Relaxed structures from a DFT study of W on Mo's site at the 1/2⟨111⟩ 71° mixed dislocation in Mo (Im-3m)

They can include metastable forms and reference structures, such as a clean host or a free molecule. Learned potentials proposed many of the starting structures, and made any amorphous part.

The defect in the dipole's cell (Mo608W), relaxed in PBEsol with the first 426 atoms held:
609
Lattice="37.2058 0 -0.4518 1.2365 31.0146 0.4354 0 0 8.1315" pbc="T T T"
Mo 36.503 13.11 -0.17
Mo 32.739 15.192 -0.154
Mo 25.064 1.937 -0.149
Mo 32.927 1.933 -0.083
Mo 28.993 4.07 -0.117
Mo 36.82 4.25 -0.085
Mo 21.181 4.267 -0.144
Mo 25.13 6.333 -0.12
Mo 32.86 6.316 -0.112
Mo 17.371 6.608 -0.111
Mo 28.992 8.49 -0.117
Mo 36.648 8.634 -0.127
Mo 21.357 8.67 -0.1
Mo 32.789 10.741 -0.128
Mo 25.204 10.775 -0.101
Mo 28.992 12.929 -0.115
Mo 21.506 13.174 -0.055
Mo 25.257 15.262 -0.067
Mo 13.905 9.036 0.001
Mo 17.725 11.089 -0.047
Mo 21.602 17.72 0.013
Mo 25.364 19.785 -0.009
Mo 10.41 11.468 0.111
Mo 25.914 24.302 0.098
Mo 22.092 26.64 0.133
Mo 6.924 9.01 0.228
Mo 2.95 15.581 0.2
Mo 26.207 28.594 0.22
Mo 22.271 30.952 0.219
Mo 3.434 6.584 0.337
Mo 3.089 11.046 0.273
Mo 30.236 26.26 0.323
Mo 30.23 30.675 0.32
Mo 3.693 2.279 0.429
Mo 7.634 4.643 0.438
Mo 34.261 28.602 0.422
Mo 38.205 30.953 0.424
Mo 34.562 24.32 0.545
Mo 11.747 2.535 0.604
Mo 19.779 2.158 0.719
Mo 15.888 4.507 0.737
Mo 11.963 6.821 0.708
Mo 35.222 15.301 0.719
Mo 35.098 19.82 0.652
Mo 31.366 21.813 0.748
Mo 27.685 1.873 0.775
Mo 35.569 2.031 0.842
Mo 31.592 4.093 0.797
Mo 23.794 4.17 0.767
Mo 27.705 6.286 0.785
Mo 35.445 6.386 0.794
Mo 19.969 6.503 0.786
Mo 31.546 8.502 0.784
Mo 23.896 8.584 0.795
Mo 16.336 8.886 0.841
Mo 27.727 10.72 0.792
Mo 35.31 10.815 0.764
Mo 20.198 10.967 0.831
Mo 31.505 12.939 0.774
Mo 23.987 13.062 0.827
Mo 27.742 15.172 0.808
Mo 31.481 17.376 0.753
Mo 27.792 19.628 0.838
Mo 20.321 15.509 0.894
Mo 24.059 17.587 0.887
Mo 24.305 22.133 0.948
Mo 9.275 9.206 1.041
Mo 12.848 11.391 0.952
Mo 1.182 26.657 0.961
Mo 5.542 11.198 1.137
Mo 1.664 17.777 1.082
Mo 28.678 24.198 1.081
Mo 24.753 26.512 1.052
Mo 20.862 28.861 1.069
Mo 24.936 30.825 1.146
Mo 6.079 6.699 1.244
Mo 1.978 8.735 1.219
Mo 1.771 13.242 1.159
Mo 28.894 28.484 1.185
Mo 2.253 4.361 1.279
Mo 32.871 30.719 1.268
Mo 2.436 0.066 1.365
Mo 6.379 2.417 1.367
Mo 33.007 26.376 1.351
Mo 36.948 28.74 1.36
Mo 10.405 4.759 1.465
Mo 37.551 19.973 1.516
Mo 37.207 24.435 1.452
Mo 18.37 0.067 1.57
Mo 22.428 2.039 1.639
Mo 14.434 2.425 1.569
Mo 37.691 15.438 1.589
Mo 33.953 17.482 1.607
Mo 33.717 22.009 1.561
Mo 30.302 1.872 1.702
Mo 26.396 4.1 1.68
Mo 34.199 4.157 1.712
Mo 18.549 4.379 1.656
Mo 30.28 6.28 1.691
Mo 22.553 6.41 1.687
Mo 14.726 6.717 1.691
Mo 26.442 8.519 1.693
Mo 34.1 8.553 1.686
Mo 18.83 8.77 1.719
Mo 30.258 10.707 1.687
Mo 22.694 10.862 1.719
Mo 26.483 12.975 1.71
Mo 34.012 13.005 1.66
Mo 30.241 15.144 1.683
Mo 30.231 19.551 1.678
Mo 15.277 11.234 1.798
Mo 19.039 13.299 1.776
Mo 22.786 15.382 1.77
Mo 26.517 17.452 1.752
Mo 22.916 19.93 1.836
Mo 26.736 21.983 1.788
Mo 11.562 9.219 1.891
Mo 23.269 24.411 1.9
Mo 7.973 11.368 1.982
Mo 4.231 13.387 2.03
Mo 27.464 26.366 2.005
Mo 23.527 28.731 1.992
Mo 0.83 6.478 2.149
Mo 4.482 8.855 2.097
Mo 0.609 10.919 2.105
Mo 27.591 30.718 2.084
Mo 1.02 2.149 2.216
Mo 4.919 4.491 2.198
Mo 8.834 6.815 2.218
Mo 31.571 28.487 2.169
Mo 35.532 30.827 2.206
Mo 9.07 2.532 2.331
Mo 31.807 24.203 2.282
Mo 35.722 26.528 2.302
Mo 36.159 22.164 2.403
Mo 17.114 2.289 2.507
Mo 13.177 4.653 2.495
Mo 36.503 13.11 2.54
Mo 36.41 17.632 2.47
Mo 32.668 19.651 2.517
Mo 25.064 1.937 2.562
Mo 32.927 1.933 2.628
Mo 28.993 4.07 2.593
Mo 36.82 4.25 2.625
Mo 21.181 4.267 2.567
Mo 25.13 6.333 2.59
Mo 32.86 6.316 2.599
Mo 17.371 6.608 2.6
Mo 28.992 8.49 2.594
Mo 36.648 8.634 2.584
Mo 21.357 8.67 2.61
Mo 32.789 10.741 2.583
Mo 25.204 10.775 2.61
Mo 28.992 12.929 2.596
Mo 32.739 15.192 2.556
Mo 25.257 15.262 2.644
Mo 28.991 17.365 2.607
Mo 29.079 21.8 2.609
Mo 13.905 9.036 2.712
Mo 17.725 11.089 2.663
Mo 21.506 13.174 2.656
Mo 21.602 17.72 2.723
Mo 25.364 19.785 2.702
Mo 2.414 28.87 2.735
Mo 10.41 11.467 2.822
Mo 25.915 24.302 2.808
Mo 22.092 26.64 2.843
Mo 6.924 9.01 2.939
Mo 2.95 15.581 2.911
Mo 26.207 28.594 2.931
Mo 22.271 30.952 2.93
Mo 3.434 6.584 3.047
Mo 3.089 11.046 2.983
Mo 30.236 26.26 3.034
Mo 30.23 30.675 3.031
Mo 3.693 2.279 3.139
Mo 7.634 4.643 3.148
Mo 34.261 28.602 3.132
Mo 38.205 30.953 3.135
Mo 11.747 2.535 3.315
Mo 34.562 24.32 3.256
Mo 19.779 2.158 3.43
Mo 15.888 4.507 3.448
Mo 11.963 6.821 3.419
Mo 35.222 15.301 3.429
Mo 35.098 19.82 3.363
Mo 27.685 1.873 3.485
Mo 31.592 4.093 3.508
Mo 23.794 4.17 3.477
Mo 27.705 6.286 3.495
Mo 35.445 6.386 3.505
Mo 19.969 6.503 3.497
Mo 31.546 8.502 3.495
Mo 23.896 8.584 3.505
Mo 27.727 10.72 3.502
Mo 35.31 10.815 3.475
Mo 20.198 10.967 3.542
Mo 31.505 12.939 3.485
Mo 23.987 13.062 3.537
Mo 27.742 15.172 3.518
Mo 31.481 17.376 3.464
Mo 27.792 19.628 3.548
Mo 31.366 21.813 3.458
Mo 35.569 2.031 3.553
Mo 16.336 8.886 3.552
Mo 20.321 15.509 3.605
Mo 24.059 17.587 3.598
Mo 12.848 11.391 3.662
Mo 24.305 22.133 3.658
Mo 1.182 26.657 3.671
Mo 9.274 9.205 3.752
Mo 5.542 11.198 3.848
Mo 1.664 17.777 3.792
Mo 28.677 24.197 3.791
Mo 24.753 26.512 3.762
Mo 20.862 28.861 3.78
Mo 1.978 8.735 3.929
Mo 1.771 13.242 3.869
Mo 28.894 28.484 3.895
Mo 24.936 30.825 3.857
Mo 2.253 4.361 3.99
Mo 6.079 6.699 3.954
Mo 32.871 30.719 3.978
Mo 2.436 0.066 4.075
Mo 6.379 2.417 4.078
Mo 33.007 26.376 4.062
Mo 36.948 28.74 4.071
Mo 10.405 4.759 4.176
Mo 37.551 19.973 4.227
Mo 37.207 24.435 4.163
Mo 18.37 0.067 4.28
Mo 22.428 2.039 4.349
Mo 14.434 2.425 4.279
Mo 37.691 15.438 4.299
Mo 33.953 17.482 4.318
Mo 33.717 22.009 4.271
Mo 30.302 1.872 4.413
Mo 26.396 4.1 4.39
Mo 34.199 4.157 4.423
Mo 18.549 4.379 4.367
Mo 30.28 6.28 4.402
Mo 22.553 6.41 4.398
Mo 14.726 6.717 4.402
Mo 26.442 8.519 4.404
Mo 34.1 8.553 4.396
Mo 18.83 8.77 4.429
Mo 30.258 10.707 4.397
Mo 22.694 10.862 4.429
Mo 26.483 12.975 4.42
Mo 34.012 13.005 4.37
Mo 30.241 15.144 4.393
Mo 30.231 19.551 4.388
Mo 15.277 11.234 4.509
Mo 19.039 13.299 4.487
Mo 22.786 15.382 4.48
Mo 26.517 17.452 4.462
Mo 22.916 19.93 4.547
Mo 26.736 21.983 4.498
Mo 11.562 9.219 4.602
Mo 23.269 24.411 4.61
Mo 7.973 11.368 4.693
Mo 4.231 13.387 4.741
Mo 27.464 26.366 4.715
Mo 23.527 28.731 4.703
Mo 4.482 8.855 4.808
Mo 0.609 10.919 4.816
Mo 27.591 30.718 4.794
Mo 1.02 2.149 4.926
Mo 4.919 4.491 4.909
Mo 0.83 6.478 4.86
Mo 8.834 6.815 4.928
Mo 31.571 28.487 4.879
Mo 35.532 30.827 4.917
Mo 9.07 2.532 5.041
Mo 31.806 24.204 4.992
Mo 35.722 26.528 5.012
Mo 36.159 22.164 5.113
Mo 17.114 2.289 5.218
Mo 13.177 4.653 5.205
Mo 36.41 17.632 5.18
Mo 32.668 19.651 5.228
Mo 25.064 1.937 5.272
Mo 32.927 1.933 5.338
Mo 28.993 4.07 5.304
Mo 36.82 4.25 5.336
Mo 21.181 4.267 5.277
Mo 25.13 6.333 5.301
Mo 32.86 6.316 5.309
Mo 17.371 6.608 5.31
Mo 28.992 8.49 5.304
Mo 36.648 8.634 5.294
Mo 21.357 8.67 5.321
Mo 32.788 10.741 5.293
Mo 25.204 10.775 5.32
Mo 28.992 12.929 5.307
Mo 36.503 13.11 5.251
Mo 32.739 15.192 5.267
Mo 28.991 17.365 5.318
Mo 29.079 21.8 5.319
Mo 13.905 9.036 5.422
Mo 17.725 11.089 5.374
Mo 21.506 13.174 5.366
Mo 25.257 15.262 5.354
Mo 21.602 17.721 5.434
Mo 25.364 19.785 5.412
Mo 2.414 28.87 5.445
Mo 10.41 11.467 5.532
Mo 25.914 24.302 5.519
Mo 6.924 9.01 5.649
Mo 2.95 15.581 5.621
Mo 22.092 26.64 5.554
Mo 26.207 28.594 5.641
Mo 22.271 30.952 5.64
Mo 3.089 11.046 5.694
Mo 30.235 26.26 5.744
Mo 30.23 30.675 5.741
Mo 3.693 2.279 5.85
Mo 3.434 6.584 5.758
Mo 34.261 28.602 5.843
Mo 38.205 30.953 5.845
Mo 7.634 4.642 5.859
Mo 11.747 2.535 6.025
Mo 34.561 24.32 5.966
Mo 19.779 2.158 6.14
Mo 11.963 6.821 6.129
Mo 35.222 15.301 6.14
Mo 35.098 19.82 6.073
Mo 27.685 1.873 6.196
Mo 31.592 4.093 6.218
Mo 23.794 4.17 6.188
Mo 15.888 4.507 6.158
Mo 27.705 6.286 6.206
Mo 35.445 6.386 6.215
Mo 19.969 6.503 6.207
Mo 31.546 8.502 6.205
Mo 23.896 8.584 6.216
Mo 27.727 10.72 6.213
Mo 35.31 10.815 6.185
Mo 31.505 12.939 6.195
Mo 23.987 13.062 6.248
Mo 27.742 15.172 6.229
Mo 31.481 17.376 6.174
Mo 31.366 21.813 6.169
Mo 35.569 2.031 6.263
Mo 16.336 8.886 6.262
Mo 20.198 10.967 6.252
Mo 20.321 15.509 6.315
Mo 24.059 17.587 6.308
Mo 27.792 19.628 6.259
Mo 12.848 11.39 6.373
Mo 24.305 22.133 6.369
Mo 1.182 26.657 6.382
Mo 9.274 9.206 6.463
Mo 1.664 17.777 6.503
Mo 28.677 24.197 6.502
Mo 24.753 26.512 6.473
Mo 20.862 28.861 6.49
Mo 1.978 8.735 6.64
Mo 5.542 11.198 6.558
Mo 1.771 13.242 6.58
Mo 28.894 28.484 6.606
Mo 24.936 30.826 6.567
Mo 2.253 4.361 6.7
Mo 6.079 6.699 6.665
Mo 32.871 30.719 6.689
Mo 2.436 0.066 6.786
Mo 6.379 2.417 6.789
Mo 33.007 26.376 6.772
Mo 36.948 28.74 6.781
Mo 10.405 4.758 6.887
Mo 37.551 19.973 6.937
Mo 37.207 24.435 6.873
Mo 18.37 0.067 6.991
Mo 14.434 2.425 6.99
Mo 37.691 15.438 7.009
Mo 33.953 17.482 7.028
Mo 33.717 22.009 6.981
Mo 30.302 1.872 7.124
Mo 22.428 2.039 7.06
Mo 26.396 4.1 7.101
Mo 34.199 4.157 7.134
Mo 18.549 4.379 7.078
Mo 30.28 6.28 7.113
Mo 22.553 6.41 7.109
Mo 14.726 6.717 7.113
Mo 26.442 8.519 7.115
Mo 34.1 8.553 7.107
Mo 18.83 8.77 7.14
Mo 30.258 10.707 7.108
Mo 22.694 10.862 7.14
Mo 26.483 12.975 7.131
Mo 34.012 13.005 7.081
Mo 30.241 15.144 7.104
Mo 30.231 19.551 7.098
Mo 15.277 11.234 7.22
Mo 19.039 13.299 7.198
Mo 22.786 15.382 7.191
Mo 26.517 17.452 7.172
Mo 26.736 21.983 7.208
Mo 11.562 9.219 7.313
Mo 22.916 19.93 7.257
Mo 23.269 24.411 7.32
Mo 7.973 11.368 7.404
Mo 27.464 26.366 7.425
Mo 23.527 28.731 7.413
Mo 4.482 8.855 7.519
Mo 0.609 10.919 7.527
Mo 4.231 13.387 7.452
Mo 27.591 30.718 7.504
Mo 1.02 2.149 7.637
Mo 4.919 4.491 7.62
Mo 0.83 6.478 7.571
Mo 8.834 6.815 7.639
Mo 31.571 28.487 7.589
Mo 35.532 30.827 7.627
Mo 31.807 24.204 7.702
Mo 35.722 26.528 7.722
Mo 9.07 2.532 7.752
Mo 36.159 22.164 7.823
Mo 17.114 2.289 7.929
Mo 13.177 4.653 7.916
Mo 36.41 17.632 7.89
Mo 32.668 19.651 7.938
Mo 28.991 17.365 8.028
Mo 29.078 21.8 8.029
Mo 2.414 28.87 8.156
Mo 14.124 13.567 0.037
Mo 17.855 15.637 0.018
Mo 10.4 15.874 0.106
Mo 21.811 22.249 0.07
Mo 6.688 13.536 0.182
Mo 7.77 0.3 0.521
Mo 15.706 0.194 0.643
Mo 16.582 13.432 0.902
Mo 5.072 28.987 0.946
Mo 9.16 13.642 1.036
Mo 12.899 15.846 0.98
Mo 16.655 17.956 0.961
Mo 9.136 18.079 1.014
Mo 20.443 20.051 0.957
Mo 5.331 20.204 1.024
Mo 12.915 20.296 0.995
Mo 1.457 22.284 1.022
Mo 16.746 22.435 0.993
Mo 9.092 22.516 1.003
Mo 20.672 24.515 1.002
Mo 5.196 24.632 0.994
Mo 12.938 24.735 1.002
Mo 16.848 26.849 1.021
Mo 9.05 26.926 0.991
Mo 12.956 29.145 1.013
Mo 5.419 15.718 1.07
Mo 10.411 0.344 1.468
Mo 19.135 17.844 1.843
Mo 11.65 13.653 1.892
Mo 7.902 15.826 1.942
Mo 15.384 15.756 1.855
Mo 11.65 18.088 1.902
Mo 15.439 20.242 1.889
Mo 7.851 20.276 1.916
Mo 19.284 22.349 1.888
Mo 3.993 22.384 1.916
W 11.649 22.528 1.905
Mo 7.779 24.703 1.899
Mo 15.514 24.687 1.908
Mo 3.821 26.769 1.873
Mo 19.461 26.752 1.932
Mo 11.649 26.95 1.905
Mo 7.715 29.086 1.871
Mo 15.578 29.082 1.937
Mo 4.138 17.908 1.959
Mo 5.109 0.192 2.293
Mo 13.05 0.301 2.416
Mo 14.124 13.567 2.748
Mo 17.856 15.637 2.729
Mo 10.4 15.874 2.816
Mo 6.629 18.013 2.839
Mo 14.159 18.043 2.789
Mo 2.826 20.1 2.846
Mo 17.948 20.156 2.78
Mo 10.382 20.309 2.812
Mo 21.811 22.249 2.781
Mo 6.541 22.465 2.813
Mo 14.202 22.499 2.806
Mo 2.605 24.541 2.802
Mo 18.089 24.609 2.812
Mo 10.36 24.74 2.808
Mo 6.442 26.862 2.786
Mo 14.245 26.919 2.819
Mo 10.339 29.147 2.796
Mo 6.688 13.536 2.893
Mo 18.213 28.98 2.86
Mo 7.77 0.3 3.232
Mo 15.706 0.194 3.353
Mo 16.582 13.432 3.612
Mo 9.16 13.642 3.746
Mo 12.899 15.846 3.691
Mo 16.655 17.956 3.672
Mo 9.136 18.078 3.725
Mo 20.443 20.052 3.668
Mo 5.331 20.204 3.734
Mo 12.914 20.298 3.706
Mo 1.457 22.284 3.732
Mo 16.747 22.434 3.704
Mo 9.095 22.516 3.713
Mo 20.672 24.515 3.713
Mo 5.196 24.632 3.704
Mo 12.936 24.732 3.713
Mo 16.848 26.849 3.732
Mo 9.049 26.927 3.702
Mo 5.072 28.987 3.657
Mo 12.956 29.145 3.724
Mo 5.419 15.717 3.781
Mo 10.411 0.344 4.179
Mo 11.65 13.653 4.603
Mo 15.384 15.756 4.566
Mo 19.136 17.844 4.554
Mo 11.649 18.089 4.613
Mo 15.438 20.243 4.599
Mo 7.852 20.277 4.627
Mo 19.285 22.349 4.599
Mo 3.994 22.384 4.626
Mo 11.649 22.528 4.616
Mo 7.781 24.703 4.61
Mo 15.512 24.686 4.619
Mo 3.821 26.769 4.584
Mo 19.461 26.752 4.642
Mo 11.649 26.949 4.616
Mo 7.714 29.086 4.582
Mo 15.577 29.082 4.648
Mo 7.902 15.826 4.653
Mo 4.138 17.908 4.669
Mo 5.109 0.192 5.004
Mo 13.05 0.301 5.126
Mo 17.856 15.637 5.439
Mo 14.124 13.566 5.458
Mo 10.4 15.874 5.527
Mo 6.629 18.014 5.55
Mo 14.158 18.043 5.499
Mo 17.948 20.156 5.49
Mo 10.383 20.31 5.523
Mo 21.811 22.249 5.491
Mo 6.541 22.465 5.523
Mo 14.201 22.499 5.516
Mo 2.605 24.541 5.512
Mo 18.089 24.609 5.522
Mo 10.36 24.739 5.519
Mo 6.442 26.862 5.497
Mo 14.245 26.919 5.529
Mo 10.34 29.147 5.507
Mo 6.688 13.536 5.603
Mo 2.826 20.1 5.556
Mo 18.213 28.98 5.57
Mo 7.77 0.3 5.942
Mo 15.706 0.194 6.064
Mo 16.582 13.432 6.323
Mo 12.899 15.846 6.401
Mo 16.654 17.956 6.382
Mo 9.136 18.08 6.436
Mo 20.443 20.051 6.379
Mo 5.331 20.204 6.445
Mo 12.915 20.297 6.416
Mo 1.457 22.284 6.443
Mo 16.746 22.435 6.415
Mo 9.094 22.516 6.423
Mo 20.672 24.515 6.423
Mo 5.196 24.632 6.415
Mo 12.937 24.733 6.422
Mo 16.848 26.849 6.442
Mo 9.05 26.926 6.412
Mo 5.072 28.987 6.367
Mo 12.956 29.145 6.434
Mo 9.16 13.642 6.457
Mo 5.419 15.717 6.491
Mo 10.411 0.344 6.889
Mo 11.65 13.653 7.313
Mo 15.385 15.756 7.276
Mo 19.135 17.844 7.264
Mo 11.65 18.089 7.323
Mo 15.438 20.243 7.309
Mo 7.852 20.277 7.337
Mo 19.284 22.349 7.309
Mo 3.993 22.384 7.336
Mo 11.649 22.528 7.324
Mo 7.78 24.703 7.32
Mo 15.512 24.686 7.329
Mo 3.821 26.769 7.294
Mo 11.649 26.949 7.326
Mo 7.715 29.086 7.292
Mo 7.902 15.826 7.363
Mo 4.138 17.908 7.38
Mo 19.461 26.752 7.353
Mo 15.578 29.082 7.358
Mo 5.109 0.192 7.714
Mo 13.05 0.301 7.837
Mo 14.159 18.042 8.21
Mo 17.948 20.156 8.201
Mo 10.384 20.311 8.233
Mo 6.54 22.465 8.233
Mo 14.199 22.499 8.226
Mo 2.605 24.541 8.223
Mo 18.089 24.609 8.232
Mo 10.361 24.738 8.228
Mo 6.442 26.862 8.207
Mo 14.246 26.92 8.239
Mo 10.34 29.147 8.217
Mo 6.629 18.014 8.26
Mo 2.826 20.1 8.267
Mo 18.213 28.98 8.281

The defect in the perfect supercell (Mo215W), relaxed in PBEsol with the first 36 atoms held:
216
Lattice="20.444 0 -0.9035 11.4997 19.9182 0 0 0 8.1315" pbc="T T T"
Mo 7.667 8.853 0
Mo 11.5 11.066 0
Mo 23 13.279 0
Mo 19.166 15.492 0
Mo 10.222 8.853 0.904
Mo 6.389 11.066 0.904
Mo 17.889 13.279 0.904
Mo 21.722 15.492 0.904
Mo 8.944 6.639 1.807
Mo 8.944 11.066 1.807
Mo 20.444 13.279 1.807
Mo 20.444 17.705 1.807
Mo 7.667 8.853 2.711
Mo 11.5 11.066 2.711
Mo 23 13.279 2.711
Mo 19.166 15.492 2.711
Mo 10.222 8.853 3.614
Mo 6.389 11.066 3.614
Mo 17.889 13.279 3.614
Mo 21.722 15.492 3.614
Mo 8.944 6.639 4.518
Mo 8.944 11.066 4.518
Mo 20.444 13.279 4.518
Mo 20.444 17.705 4.518
Mo 7.667 8.853 5.421
Mo 11.5 11.066 5.421
Mo 23 13.279 5.421
Mo 19.166 15.492 5.421
Mo 10.222 8.853 6.325
Mo 6.389 11.066 6.325
Mo 17.889 13.279 6.325
Mo 21.722 15.492 6.325
Mo 8.944 6.639 7.228
Mo 8.944 11.066 7.228
Mo 20.444 13.279 7.228
Mo 20.444 17.705 7.228
Mo 0.002 -0.002 0
Mo 7.667 0 0
Mo 15.331 0 0.001
Mo 3.834 2.213 0.001
Mo 11.5 2.213 0.001
W 19.166 2.213 0.001
Mo 7.667 4.426 0
Mo 15.331 4.428 0.001
Mo 3.834 6.64 0.001
Mo 11.499 6.64 0.001
Mo 19.166 6.642 0.001
Mo 15.333 8.853 0
Mo 23 8.853 0.001
Mo 19.166 11.066 0.001
Mo 7.667 13.279 0
Mo 15.333 13.279 0
Mo 11.5 15.492 0.001
Mo 26.833 15.492 0.001
Mo 15.333 17.705 0.001
Mo 23 17.705 0.001
Mo 2.557 -0.001 0.905
Mo 10.222 0 0.904
Mo 6.389 2.213 0.904
Mo 14.055 2.213 0.905
Mo 2.558 4.428 0.904
Mo 10.222 4.426 0.904
Mo 17.887 4.429 0.906
Mo 6.389 6.64 0.904
Mo 14.055 6.64 0.904
Mo 21.722 6.641 0.904
Mo 17.889 8.853 0.904
Mo 14.055 11.066 0.904
Mo 21.722 11.066 0.904
Mo 10.222 13.279 0.904
Mo 25.555 13.279 0.904
Mo 14.055 15.492 0.904
Mo 10.222 17.704 0.905
Mo 17.889 17.705 0.904
Mo 25.555 17.705 0.904
Mo 29.387 19.916 0.906
Mo 5.112 0 1.808
Mo 12.777 0 1.808
Mo 1.281 2.214 1.809
Mo 8.945 2.213 1.808
Mo 16.612 2.213 1.808
Mo 5.112 4.427 1.808
Mo 12.777 4.427 1.808
Mo 20.444 4.426 1.808
Mo 16.61 6.641 1.808
Mo 5.111 8.853 1.807
Mo 12.777 8.853 1.807
Mo 20.444 8.853 1.808
Mo 16.611 11.066 1.808
Mo 24.278 11.066 1.807
Mo 12.778 13.279 1.808
Mo 8.944 15.492 1.808
Mo 16.611 15.492 1.808
Mo 24.278 15.492 1.807
Mo 12.778 17.705 1.808
Mo 28.11 17.704 1.809
Mo 0 0.001 2.711
Mo 7.667 0 2.711
Mo 15.333 0 2.712
Mo 3.835 2.213 2.712
Mo 11.5 2.213 2.711
Mo 19.167 2.213 2.713
Mo 7.667 4.426 2.711
Mo 15.332 4.427 2.712
Mo 3.834 6.64 2.711
Mo 11.499 6.64 2.711
Mo 19.166 6.64 2.712
Mo 15.333 8.853 2.711
Mo 23 8.853 2.711
Mo 19.166 11.066 2.711
Mo 7.667 13.279 2.711
Mo 15.333 13.279 2.711
Mo 11.5 15.492 2.711
Mo 26.833 15.492 2.711
Mo 15.333 17.705 2.711
Mo 22.999 17.705 2.711
Mo 2.556 0 3.615
Mo 10.222 0 3.615
Mo 17.888 -0.001 3.617
Mo 6.389 2.213 3.615
Mo 14.055 2.213 3.615
Mo 2.556 4.427 3.615
Mo 10.222 4.426 3.615
Mo 17.888 4.428 3.617
Mo 6.389 6.64 3.615
Mo 14.055 6.64 3.615
Mo 21.722 6.64 3.614
Mo 17.889 8.853 3.615
Mo 14.055 11.066 3.614
Mo 21.722 11.066 3.614
Mo 10.222 13.279 3.615
Mo 25.555 13.279 3.615
Mo 14.055 15.492 3.615
Mo 10.222 17.705 3.615
Mo 17.889 17.705 3.615
Mo 25.555 17.706 3.615
Mo 5.111 0 4.518
Mo 12.778 0 4.518
Mo 1.279 2.213 4.52
Mo 8.944 2.213 4.518
Mo 16.61 2.214 4.518
Mo 5.111 4.427 4.518
Mo 12.777 4.427 4.518
Mo 20.445 4.428 4.517
Mo 16.611 6.64 4.519
Mo 5.111 8.853 4.518
Mo 12.777 8.853 4.518
Mo 20.444 8.853 4.518
Mo 16.611 11.066 4.518
Mo 24.278 11.066 4.518
Mo 12.778 13.279 4.518
Mo 8.945 15.492 4.518
Mo 16.611 15.492 4.518
Mo 24.277 15.492 4.518
Mo 12.778 17.705 4.518
Mo 28.111 17.705 4.519
Mo 0.001 -0.001 5.421
Mo 7.667 0 5.422
Mo 15.333 0 5.422
Mo 3.833 2.213 5.422
Mo 11.499 2.213 5.422
Mo 19.166 2.214 5.421
Mo 7.667 4.426 5.422
Mo 15.333 4.427 5.422
Mo 3.834 6.64 5.422
Mo 11.5 6.64 5.421
Mo 19.166 6.64 5.422
Mo 15.333 8.853 5.422
Mo 23 8.853 5.421
Mo 19.166 11.066 5.421
Mo 7.666 13.279 5.421
Mo 15.333 13.279 5.421
Mo 11.5 15.492 5.422
Mo 26.833 15.492 5.422
Mo 15.333 17.705 5.422
Mo 23 17.705 5.421
Mo 2.556 0 6.325
Mo 10.222 0 6.325
Mo 17.889 0.001 6.326
Mo 6.389 2.213 6.325
Mo 14.054 2.213 6.325
Mo 2.556 4.427 6.325
Mo 10.222 4.426 6.325
Mo 17.889 4.426 6.326
Mo 6.389 6.64 6.325
Mo 14.055 6.64 6.325
Mo 21.723 6.641 6.325
Mo 17.889 8.853 6.325
Mo 14.056 11.066 6.325
Mo 21.722 11.066 6.325
Mo 10.222 13.279 6.325
Mo 25.555 13.279 6.325
Mo 14.056 15.492 6.325
Mo 10.222 17.705 6.326
Mo 17.889 17.705 6.325
Mo 25.555 17.705 6.325
Mo 5.111 0 7.229
Mo 12.777 0 7.229
Mo 1.277 2.213 7.23
Mo 8.944 2.213 7.229
Mo 16.608 2.213 7.228
Mo 5.112 4.427 7.229
Mo 12.777 4.427 7.229
Mo 20.446 4.429 7.228
Mo 16.61 6.64 7.229
Mo 5.112 8.853 7.229
Mo 12.777 8.853 7.229
Mo 20.445 8.853 7.228
Mo 16.611 11.066 7.229
Mo 24.278 11.066 7.228
Mo 12.778 13.279 7.229
Mo 8.944 15.492 7.229
Mo 16.611 15.492 7.229
Mo 24.277 15.492 7.229
Mo 12.778 17.704 7.228
Mo 28.11 17.705 7.229
